Relaxed point defects in PdPt6Cu (Fm-3m)

Each is one defect in a periodic cell, named by the atoms that it adds and removes. Nearby atoms may have rearranged, and its site needn't be the most stable one. Unless it was free, the lattice is the bulk crystal's, which may come from another functional.

One Pt vacancy (Cu6Pd6Pt35), relaxed in r2SCAN:
47
Lattice="7.7926 3.8963 -3.8963 3.8963 -7.7926 -3.8963 -7.7926 3.8963 -3.8963" pbc="T T T"
Pt 3.905 -1.918 -9.734
Pt 1.965 0.044 -9.733
Pt 1.958 3.858 -9.747
Pd 3.896 -3.894 -7.79
Pt 1.953 -1.938 -7.797
Pt 5.848 -1.941 -7.803
Pt 9.75 -1.941 -7.755
Pd 0 0 -7.793
Cu 3.9 0.043 -7.835
Pt -1.953 1.938 -7.788
Pt 1.965 1.941 -7.836
Cu -0.003 3.899 -7.792
Pd -3.896 -3.818 -7.715
Pt -1.965 -1.941 -7.749
Pt -1.965 -0.044 -5.852
Pt 1.953 0.005 -5.854
Pt 5.848 0.01 -5.852
Pt -3.905 1.918 -5.851
Pt 3.905 1.942 -5.874
Pt 1.956 3.884 -5.868
Pt 3.888 -5.838 -5.815
Pt -1.958 -3.858 -5.838
Pt 1.945 -3.906 -5.837
Pt 5.84 -3.901 -5.834
Pt -0.002 -1.949 -5.843
Pt 3.896 -1.948 -5.844
Pt 7.794 -1.947 -5.846
Pt 0 1.955 -5.837
Pt -1.948 3.896 -5.844
Pd -3.896 -0.078 -3.974
Pd 0 -3.896 -3.896
Cu 3.892 -3.939 -3.854
Pt -1.958 -1.955 -3.934
Pt 1.945 -1.955 -3.886
Cu 0.003 0.001 -3.893
Pd 3.896 -0.002 -3.899
Pt -5.844 1.948 -3.896
Pt -1.956 1.925 -3.909
Pt 1.948 1.948 -3.896
Pt 5.853 1.972 -3.884
Cu -3.894 3.893 -3.897
Cu 3.894 3.896 -3.899
Pt -3.896 1.924 -1.973
Pt 3.896 1.941 -1.955
Pt 0 -1.924 -1.924
Pt -1.948 0 -1.948
Pt 1.94 0.012 -1.925
